Relaxed structures: Fm-3m PbS(100) on Pm-3m ScF3(100)

2 cells of PbS(100) on 2 of ScF3(100), with [010] along [011]; the film is strained by −4.1% and −4.1% in the plane and +1.2% along its normal. The learned potential PET-MAD placed the film on the substrate, for up to three pairs of terminations. DFT then relaxed up to 6 Å on each side of the interface, with the rest of the substrate held and the rest of the film rigid, and the same atoms of each slab alone.

The interface (30 F, 16 Pb, 16 S and 10 Sc atoms), relaxed in r2SCAN+rVV10:
72
Lattice="4.0316 4.0316 0 -4.0316 4.0316 0 0 0 57.6" pbc="T T F"
F 0.011 0.033 7.267
Sc 4.031 4.031 9.097
F 0.006 2.064 9.199
F -1.969 4.018 9.2
F 1.966 4.043 9.18
F -0.019 5.997 9.173
Sc -0.001 4.03 9.397
F 0.004 4.041 11.321
F 4.026 4.034 11.292
Sc 0 0 13.313
F 0 2.016 13.313
F -2.016 4.032 13.313
Sc 0 4.032 13.313
F 2.016 4.032 13.313
F 0 6.047 13.313
F 0 0 15.329
F 0 4.032 15.329
Sc 0 0 17.345
F 0 2.016 17.345
F -2.016 4.032 17.345
Sc 0 4.032 17.345
F 2.016 4.032 17.345
F 0 6.047 17.345
F 0 0 19.36
F 0 4.032 19.36
Sc 0 0 21.376
F 0 2.016 21.376
F -2.016 4.032 21.376
Sc 0 4.032 21.376
F 2.016 4.032 21.376
F 0 6.047 21.376
F 0.108 4.173 23.365
F -0.096 7.917 23.404
F 0.033 2.013 25.036
F -2.008 4.076 25.206
Sc 0.036 0.046 25.406
Sc 0.014 4.035 25.359
F 2.046 4.04 25.64
F 0.032 6.071 25.635
F -0.28 3.489 27.184
S 0.29 0.5 28.06
Pb 2.117 2.991 28.945
Pb -1.738 2.984 29.072
S -0.049 5.163 29.493
S 2.004 3.216 32.05
S -2.061 3.211 32.243
Pb -0.022 5.209 32.194
Pb -0.015 1.17 32.305
S -0.029 1.192 35.203
Pb -2.045 3.208 35.203
Pb 1.987 3.208 35.203
S -0.029 5.224 35.203
Pb -0.029 1.192 38.211
S -2.045 3.208 38.211
S 1.987 3.208 38.211
Pb -0.029 5.224 38.211
S -0.029 1.192 41.22
Pb -2.045 3.208 41.22
Pb 1.987 3.208 41.22
S -0.029 5.224 41.22
Pb -0.029 1.192 44.229
S -2.045 3.208 44.229
S 1.987 3.208 44.229
Pb -0.029 5.224 44.229
Pb -2.041 3.208 47.337
Pb 1.991 3.208 47.337
S -0.023 1.192 47.436
S -0.023 5.224 47.436
S -2.041 3.208 50.14
S 1.99 3.208 50.14
Pb -0.026 1.188 50.279
Pb -0.026 5.22 50.279

The strained slab of Fm-3m PbS(100) alone (16 Pb and 16 S atoms), relaxed in r2SCAN+rVV10:
32
Lattice="4.0316 4.0316 0 -4.0316 4.0316 0 0 0 34.56" pbc="T T F"
Pb -1.996 3.104 6.717
Pb 2.036 3.103 6.717
S 0.021 1.092 6.86
S 0.021 5.124 6.859
S -1.994 3.108 9.556
S 2.037 3.107 9.556
Pb 0.02 1.091 9.659
Pb 0.02 5.124 9.66
S 0.017 1.092 12.767
Pb -1.999 3.108 12.767
Pb 2.033 3.108 12.767
S 0.017 5.124 12.767
Pb 0.017 1.092 15.775
S -1.999 3.108 15.775
S 2.033 3.108 15.775
Pb 0.017 5.124 15.775
S 0.017 1.092 18.784
Pb -1.999 3.108 18.784
Pb 2.033 3.108 18.784
S 0.017 5.124 18.784
Pb 0.017 1.092 21.793
S -1.999 3.108 21.793
S 2.033 3.108 21.793
Pb 0.017 5.124 21.793
Pb -1.994 3.108 24.901
Pb 2.037 3.108 24.901
S 0.023 1.092 25
S 0.023 5.124 25
S -1.995 3.107 27.704
S 2.036 3.107 27.704
Pb 0.02 1.088 27.843
Pb 0.02 5.119 27.843
